Relaxed structures: amorphous In51Ge26Si23 oxide

A learned potential made each cell by melting and quenching, and DFT then relaxed it at 0 K.

A cell of the glass, with its volume free (Ge9In18O61Si8), relaxed in r2SCAN+rVV10:
96
Lattice="10.7326 0 0 0 10.7326 0 0 0 10.7326" pbc="T T T"
O 6.478 0.77 0.008
O 3.529 1.11 0.019
O 0.773 3.204 0.02
O 8.934 2.833 0.052
O 6.333 4.341 0.291
O 3.659 4.083 0.416
O 0.355 8.933 0.5
O 8.789 5.371 0.643
Ge 4.96 0.335 0.728
O 9.961 0.718 0.675
O 0.948 5.623 1.229
O 4.792 9.353 1.209
In 8.314 10.213 1.161
Ge 0.776 10.567 1.331
In 10.215 4.065 1.489
In 7.405 6.476 1.689
In 3.063 2.504 1.964
O 1.304 1.424 2.213
O 4.58 1.015 2.325
O 8.167 8.365 2.262
O 2.033 9.526 2.303
O 7.806 0.976 2.402
O 3.249 6.579 2.507
Si 1.833 5.771 2.591
O 10.319 10.263 2.751
O 5.833 6.724 2.93
O 2.22 4.234 2.992
In 3.879 9.853 3.124
O 9.926 3.484 3.385
In 0.505 8.547 3.541
O 8.584 6.203 3.61
In 10.433 1.489 3.697
O 0.875 6.491 3.697
Si 4.433 6.734 3.658
Si 7.385 0.655 3.897
Ge 8.112 7.96 4.007
O 6.901 9.83 4.098
O 3.579 2.386 4.222
O 6.237 1.673 4.394
O 4.138 8.2 4.372
O 8.712 0.981 4.813
O 9.568 8.561 4.804
In 9.841 5.08 4.88
O 4.26 5.678 4.882
Si 4.747 1.541 4.988
In 2.86 4.16 5.082
O 4.341 10.671 5.105
O 1.49 9.439 5.196
O 7.244 7.638 5.529
O 0.906 4.247 5.623
O 0.5 1.404 5.764
In 5.922 9.216 5.889
O 4.938 2.199 6.428
O 9.071 3.652 6.415
In 2.961 8.544 6.378
Ge 0.785 10.528 6.412
O 6.543 4.636 6.603
O 10.176 6.465 6.618
In 8.784 1.043 6.867
O 2.15 6.738 6.857
In 8.939 8.19 6.878
O 3.47 4.227 7.133
In 4.959 5.812 7.064
O 4.757 7.91 7.071
O 10 10.035 7.134
O 7.225 10.326 7.093
In 0.537 3.201 7.305
Si 7.696 3.818 7.328
O 2.095 10.277 7.542
Si 0.749 6.459 7.595
O 7.391 2.256 7.832
Ge 3.96 2.605 7.813
O 4.26 0.745 8.302
O 2.267 2.203 8.325
O 7.721 7.479 8.306
O 10.148 1.869 8.424
O 0.82 5.046 8.464
In 6.283 0.516 8.693
O 8.11 4.658 8.684
O 0.463 7.709 8.661
O 5.084 3.145 9.085
Ge 2.69 0.433 9.176
O 5.794 9.164 9.243
O 4.683 5.751 9.318
Si 7.193 8.319 9.556
O 2.864 9.359 9.708
Ge 1.427 8.32 10.018
O 1.158 0.53 10.135
Ge 10.501 1.825 10.148
Si 4.945 4.363 10.14
O 8.304 9.364 10.068
In 1.953 4.94 10.203
Ge 7.965 4.203 10.32
In 4.484 7.881 10.307
O 2.547 6.977 10.367
O 6.554 7.296 10.704

A cell of the glass, with its volume free (Ge10In18O63Si8), relaxed in r2SCAN+rVV10:
99
Lattice="10.8264 0 0 0 10.8264 0 0 0 10.8264" pbc="T T T"
O 6.074 9.055 0.04
Ge 9.338 2.746 0.06
O 10.74 4.01 0.207
In 1.694 7.489 0.224
O 8.014 4.035 0.428
In 7.427 10.558 0.446
O 3.858 7.231 0.474
O 5.542 4.656 0.665
O 10.45 7.654 0.921
In 3.669 5.107 1.081
O 1.185 1.201 1.365
Ge 10.737 9.356 1.448
Si 6.871 4.505 1.494
O 1.739 5.77 1.458
O 8.86 9.525 1.477
O 4.08 1.865 1.569
In 8.477 7.425 1.73
In 4.823 8.597 1.672
O 9.524 2.104 1.769
Ge 0.445 4.657 1.757
O 1.735 8.919 1.815
O 6.516 0.771 1.998
O 7.237 5.877 2.319
O 9.87 5.358 2.545
Si 5.02 0.906 2.569
O 4.191 10.316 2.648
Ge 0.298 1.691 2.802
O 1.095 3.388 2.759
O 6.85 3.464 2.751
O 6.74 8.491 2.814
O 10.748 10.351 2.989
O 3.718 4.741 3.173
In 8.149 1.933 3.436
O 4.398 7.418 3.404
In 2.23 9.98 3.626
In 3.11 2.877 3.674
O 9.535 7.646 3.659
O 1.802 1.204 3.794
O 4.933 1.64 4.031
Si 10.157 6.162 3.997
Ge 5.898 7.858 4.221
O 10.138 1.897 4.259
In 7.122 4.829 4.364
O 0.845 5.936 4.369
In 2.839 6.334 4.4
In 9.226 9.726 4.387
O 7.663 0.273 4.544
O 2.211 8.358 4.951
O 9.156 5.403 5.071
O 6.733 6.643 5.159
O 7.562 3.052 5.303
O 5.599 9.123 5.362
O 2.466 3.041 5.621
In 6.237 1.176 5.817
O 10.697 10.251 5.84
O 2.637 10.763 5.835
In 0.944 1.283 5.92
O 4.194 5.817 5.894
O 8.74 8.786 6.178
In 9.301 3.865 6.574
Ge 2.367 9.179 6.551
In 7.978 7.092 6.898
O 10.162 2.09 6.978
Si 5.353 9.186 6.981
O 4.672 2.51 7.115
Si 3.073 2.93 7.106
O 1.906 6.703 7.066
O 3.856 8.61 7.333
Ge 10.227 9.197 7.269
O 5.533 10.73 7.295
Ge 3.497 5.97 7.463
O 7.996 5.193 7.57
O 10.167 7.327 7.643
O 7.182 1.83 7.7
O 0.141 4.782 7.691
O 6.341 8.146 7.796
O 1.156 9.203 7.824
O 1.987 2.035 7.903
O 2.941 4.32 7.952
Si 0.597 6.333 7.987
In 9.061 1.133 8.402
Ge 5.786 2.456 8.542
O 9.315 9.971 8.542
O 6.129 4.074 9.033
O 4.217 6.295 8.963
O 9.048 3.479 9.169
In 1.15 3.621 9.206
Ge 7.739 4.737 9.334
O 1.136 6.249 9.516
In 5.732 7.356 9.685
O 0.046 1.748 9.888
O 5.008 1.71 9.93
O 7.562 6.374 10.033
O 2.632 0.773 10.265
O 8.236 1.347 10.348
Si 1.055 0.697 10.686
O 2.878 3.406 10.66
O 0.383 10.056 10.679
Si 3.637 1.959 10.788

A cell of the glass, with its volume free (Ge9In18O63Si9), relaxed in r2SCAN+rVV10:
99
Lattice="11.0463 0 0 0 11.0463 0 0 0 11.0463" pbc="T T T"
O 8.256 3.685 0.103
In 4.254 6.197 0.122
O 2.426 2.791 0.232
O 1.134 7.79 0.305
O 3.741 10.129 0.345
O 0.408 4.681 0.705
O 5.679 1.74 0.781
O 8.181 8.445 0.754
Ge 5.296 9.422 0.769
O 8.097 0.089 1.082
O 4.854 7.79 1.127
Ge 1.843 3.88 1.4
In 9.393 4.938 1.366
O 2.775 5.649 1.608
In 1.264 7.246 2.307
O 7.772 6.26 2.439
O 5.571 10.068 2.398
O 10.035 0.788 2.541
O 0.77 2.708 2.507
Si 8.554 0.143 2.647
O 10.449 6.346 2.557
In 9.144 7.917 2.571
In 5.454 1.21 2.78
O 9.15 3.377 2.764
O 3.132 3.612 2.811
O 5.24 5.812 2.93
Si 10.347 2.299 3.026
O 3.433 0.689 3.128
O 10.932 8.936 3.063
O 7.542 1.121 3.438
Ge 3.61 5.249 3.377
O 8.42 9.732 3.375
Si 6.683 6.137 3.626
O 2.193 8.932 3.762
O 2.266 6.28 3.929
In 3.937 9.867 3.929
In 2.308 2.08 4.048
O 5.791 2.924 4.049
Si 0.714 9.312 4.401
O 10.173 2.173 4.645
In 7.913 3.033 4.564
O 6.699 7.503 4.601
O 7.213 5.094 4.812
In 7.062 9.619 4.971
O 5.377 10.66 5.048
O 0.563 10.806 5.045
O 4.142 4.823 5.081
O 1.314 3.47 5.154
Si 4.88 3.401 5.324
O 3.795 2.219 5.564
O 0.405 8.228 5.614
Si 11.025 2.941 5.841
In 1.952 6.817 5.864
O 9.982 4.139 6.187
O 3.491 8.137 6.233
O 8.098 2.09 6.401
In 7.105 6.498 6.533
O 8.214 9.576 6.644
Si 0.751 0.198 6.693
O 5.734 3.466 6.698
O 2.345 0.044 6.843
O 9.238 6.743 6.81
O 0.309 1.769 6.897
O 1.817 5.414 7.281
In 9.993 8.62 7.329
In 3.729 1.374 7.438
Ge 6.744 2.195 7.442
O 6.101 8.191 7.408
O 5.832 0.667 7.513
Ge 9.544 5.135 7.559
Ge 4.382 7.904 7.691
O 10.886 10.378 7.653
O 7.773 4.959 7.863
O 4.534 6.145 8.048
Ge 3.137 4.998 8.334
In 6.932 10.035 8.288
O 3.55 3.301 8.482
O 10.56 4.729 8.846
O 0.188 7.878 8.936
O 3.992 9.043 8.982
O 6.62 2.654 9.139
O 8.482 8.583 9.344
O 3.818 0.708 9.403
O 8.228 0.253 9.518
In 6.988 4.665 9.818
O 1.696 10.216 9.779
O 2.611 5.731 9.865
Si 3.295 10.281 9.852
In 0.493 6.036 10.087
O 6.752 6.687 10.188
Ge 0.505 9.05 10.241
In 4.258 2.546 10.496
Si 8.148 7.403 10.489
O 6.433 9.806 10.499
O 5.12 4.45 10.683
Ge 8.491 9.986 10.734
O 9.351 6.359 10.753
In 7.531 1.77 10.869
O 10.265 9.938 11.001

A cell of the glass, with its volume free (Ge9In18O61Si8), relaxed in r2SCAN+rVV10:
96
Lattice="10.9213 0 0 0 10.9213 0 0 0 10.9213" pbc="T T T"
In 2.54 3.144 0.113
O 7.773 5.378 0.103
Ge 6.941 9.756 0.114
Si 4.368 0.423 0.304
O 9.297 2.842 0.519
O 7.613 0.393 0.647
O 0.718 4.285 0.696
O 3.2 10.17 0.704
O 10.538 6.846 0.86
O 6.071 8.359 0.904
In 9.695 0.669 1.03
O 8.644 9.017 0.969
Ge 8.081 4.103 1.217
In 1.677 6.115 1.26
O 2.387 8.047 1.536
O 2.527 1.747 1.585
O 3.195 4.684 1.629
O 4.924 0.824 1.713
O 6.764 3.326 1.926
Si 3.034 9.366 2.186
O 9.234 4.801 2.347
Si 9.923 6.253 2.269
In 6.681 1.366 2.441
Ge 5.91 8.294 2.637
Si 8.766 8.846 2.604
O 0.256 1.438 2.805
O 8.692 1.092 2.933
O 8.845 7.264 2.942
O 4.462 9.197 2.911
Ge 1.895 2.037 3.126
O 10.072 9.61 3.121
Si 3.262 4.372 3.231
O 0.358 6.13 3.181
O 7.279 9.322 3.198
O 2.193 10.091 3.375
O 4.323 3.249 3.573
O 1.751 3.743 3.649
O 5.878 6.84 3.603
Ge 9.926 1.63 4.014
O 3.301 5.776 4.037
O 6.075 0.695 4.335
O 2.532 1.409 4.666
O 9.814 3.2 4.699
Ge 4.621 6.582 4.866
In 10.912 5.147 4.993
Ge 2.685 10.592 5.046
In 10.69 9.265 5.087
In 4.847 2.106 5.167
O 4.045 8.155 5.31
O 10.323 0.529 5.36
O 6.378 3.496 5.648
O 8.607 9.007 5.599
In 6.977 10.273 5.57
O 10.838 7.354 5.924
O 9.016 5.324 5.972
O 1.599 9.673 6.029
O 4.072 10.876 6.147
In 8.336 3.36 6.273
O 5.135 5.741 6.286
O 8.004 0.943 6.49
In 8.733 7.238 6.582
O 0.901 4.882 6.826
Si 9.573 0.773 6.878
O 4.466 2.77 7.144
Ge 5.646 4.247 7.197
In 3.884 8.751 7.222
O 6.098 9.266 7.194
O 9.906 2.287 7.368
O 10.083 10.452 7.74
O 1.678 1.344 7.764
In 0.741 6.829 7.788
O 2.832 6.807 7.767
In 0.78 3.204 8.022
O 7.273 4.01 7.994
O 7.162 6.947 7.967
In 3.684 1.118 8.12
Si 6.431 8.305 8.491
O 9.711 7.042 8.658
O 3.046 10.045 8.693
O 5.014 4.943 8.767
Ge 3.424 5.591 8.94
In 0.897 10.644 8.871
In 8.318 5.421 9.088
O 4.926 8.009 9.05
O 2.418 4.129 9.158
O 10.157 4.323 9.342
O 1.036 8.422 9.331
O 7.519 8.989 9.533
O 0.594 2.225 10.135
O 3.787 1.567 10.195
In 3.086 8.493 10.21
In 10.037 8.369 10.341
O 5.437 10.507 10.313
O 2.973 6.432 10.441
Si 10.613 3.482 10.651
O 10.701 10.387 10.661

A cell of the glass, with its volume free (Ge9In18O61Si8), relaxed in r2SCAN+rVV10:
96
Lattice="10.8426 0 0 0 10.8426 0 0 0 10.8426" pbc="T T T"
O 6.013 7.294 0.01
O 6.542 0.129 0.083
O 4.288 1.076 0.247
O 9.983 3.301 0.221
O 2.105 3.533 0.349
Ge 10.145 5.043 0.259
Ge 3.362 4.849 0.384
Ge 2.625 1.649 0.602
O 4.814 3.914 0.777
Ge 7.411 6.655 0.829
In 8.177 9.91 0.764
O 9.642 0.451 0.97
O 0.813 8.28 1.054
O 1.641 0.275 1.231
Ge 5.488 0.391 1.507
O 8.361 7.988 1.538
In 9.354 2.231 1.922
O 10.81 5.426 1.864
O 6.794 5.494 1.971
O 2.966 5.566 1.973
Si 4.699 3.123 2.241
O 5.832 1.943 2.304
O 3.193 2.423 2.293
O 4.36 10.102 2.312
In 10.308 7.405 2.438
O 6.995 10.42 2.532
In 1.535 4.068 2.555
In 1.756 9.566 2.605
O 0.289 2.552 2.924
O 8.116 3.479 3.133
Si 7.714 5.04 3.235
O 8.838 6.204 3.373
O 5.739 7.588 3.495
O 3.061 8.088 3.488
O 9.062 0.992 3.61
O 4.953 4.006 3.559
Ge 4.613 8.898 3.6
O 0.029 8.916 3.755
Si 7.803 0.031 3.914
In 3.95 5.917 3.866
O 2.024 0.133 4.328
O 2.174 4.683 4.457
In 0.221 1.408 4.599
In 7.676 7.536 4.565
O 8.374 9.485 4.569
O 6.991 5.15 4.683
O 6.765 0.766 4.901
In 6.826 2.827 4.885
O 4.6 9.814 5.176
Ge 10.188 9.079 5.55
Ge 3.218 0.078 5.587
O 9.588 7.357 5.602
O 3.94 1.65 5.795
O 10.282 0.037 5.858
O 0.841 2.855 5.937
Si 1.741 4.169 5.945
O 4.21 6.206 5.883
O 6.578 7.76 6.237
O 8.369 2.541 6.433
O 0.879 8.742 6.417
O 5.638 3.523 6.485
In 6.127 5.715 6.569
O 1.22 5.451 6.813
O 3.071 3.87 6.947
Si 4.289 2.741 6.963
In 5.971 9.529 6.97
In 10.071 5.986 7.146
O 2.848 10.304 7.182
In 8.846 0.623 7.324
O 8.022 5.235 7.263
O 8.968 9.313 7.268
Si 1.791 9.142 7.673
O 6.809 0.323 7.804
In 3.307 5.988 7.763
Ge 8.296 3.594 7.881
O 9.993 4.07 8.178
O 2.461 7.757 8.215
O 4.341 2.201 8.45
O 5.389 6.151 8.496
O 10.202 7.39 8.656
Si 8.99 8.468 8.664
O 5.173 8.814 8.742
O 10.093 1.25 8.809
O 7.573 7.71 8.878
O 1.121 9.501 9.114
O 7.388 2.946 9.193
Si 5.976 7.51 9.207
In 0.416 2.937 9.285
In 5.959 1.432 9.369
O 1.737 1.481 9.86
O 3.136 5.97 9.947
O 9.243 9.477 9.898
O 0.555 5.436 9.979
In 1.227 7.437 9.985
In 0.158 0.023 10.295
O 8.609 5.796 10.723

A cell of the glass, with its volume free (Ge9In18O61Si8), relaxed in r2SCAN+rVV10:
96
Lattice="10.8841 0 0 0 10.8841 0 0 0 10.8841" pbc="T T T"
O 0.454 5.294 0.005
O 5.245 8.536 0.176
O 7.919 9.591 0.207
In 7.584 5.14 0.292
O 10.552 10.243 0.278
O 5.578 0.383 0.393
Si 2.634 3.05 0.914
Si 4.048 0.388 1.037
O 3.947 2.057 1.021
O 6.398 3.604 1.023
O 10.039 7.347 1.049
O 1.21 2.316 1.23
O 2.192 8.047 1.167
Si 10.49 5.812 1.304
O 4.602 6.169 1.634
O 7.249 6.912 1.574
O 9.202 4.879 1.655
Ge 5.619 7.575 1.671
In 0.484 9.075 1.672
O 3.019 4.229 1.92
In 2.533 6.264 2.179
In 5.099 4.189 2.511
O 3.828 10.829 2.528
O 0.554 5.589 2.611
Ge 0.633 1.675 2.797
In 8.605 7.887 2.914
O 0.809 10.85 2.933
O 9.91 2.315 3.019
O 5.646 8.529 3.086
O 10.542 8.436 3.436
O 6.714 1.396 3.566
In 9.962 4.422 3.691
O 1.728 2.455 3.94
O 8.075 9.625 4.003
O 4.407 2.96 4.076
In 4.253 9.619 4.09
O 5.852 5.244 4.191
O 2.992 6.437 4.165
O 8.678 6.238 4.278
In 8.523 1.54 4.532
Ge 5.416 1.639 4.675
O 8.237 3.652 4.671
O 2.191 8.976 4.695
In 0.279 9.886 4.796
Ge 7.453 5.19 4.956
Si 2.786 7.56 5.276
O 10.333 0.883 5.428
Si 1.424 3.117 5.386
O 0.129 4.044 5.402
O 4.751 0.193 5.48
O 4.282 8.075 5.726
Ge 8.009 9.574 5.738
In 4.82 4.35 5.844
O 2.634 4.179 5.888
O 7.573 0.34 6.201
O 5.857 2.566 6.173
O 9.684 9.188 6.165
O 1.502 2.016 6.585
O 6.878 5.345 6.601
O 1.935 6.967 6.553
O 6.987 8.438 6.584
Ge 0.062 1.112 7.193
Ge 2.195 5.36 7.187
O 0.725 10.282 7.268
In 5.058 8.875 7.454
In 6.222 1.115 7.63
O 3.969 5.271 7.624
O 9.749 7.246 7.623
O 9.409 1.853 7.736
In 7.665 6.827 7.848
Ge 10.479 8.93 7.858
O 0.919 4.914 8.241
O 3.365 9.591 8.385
O 5.64 7.168 8.529
O 4.494 1.709 8.71
O 9.251 9.749 8.828
O 6.235 10.14 8.767
In 2.736 0.642 8.862
O 0.823 1.416 8.932
O 7.131 2.499 8.944
Si 4.616 5.996 9.029
O 0.731 8.22 9.131
Si 8.728 2.236 9.181
In 10.532 6.402 9.332
O 8.425 6.16 9.649
In 0.622 3.371 9.729
O 3.29 6.591 9.682
O 9.453 3.523 9.823
O 5.532 4.9 9.765
In 2.677 8.52 10.061
O 8.757 1.005 10.225
In 5.382 2.844 10.21
O 2.628 3.387 10.227
Si 9.206 10.341 10.346
Ge 6.293 9.858 10.506
O 2.964 10.674 10.854
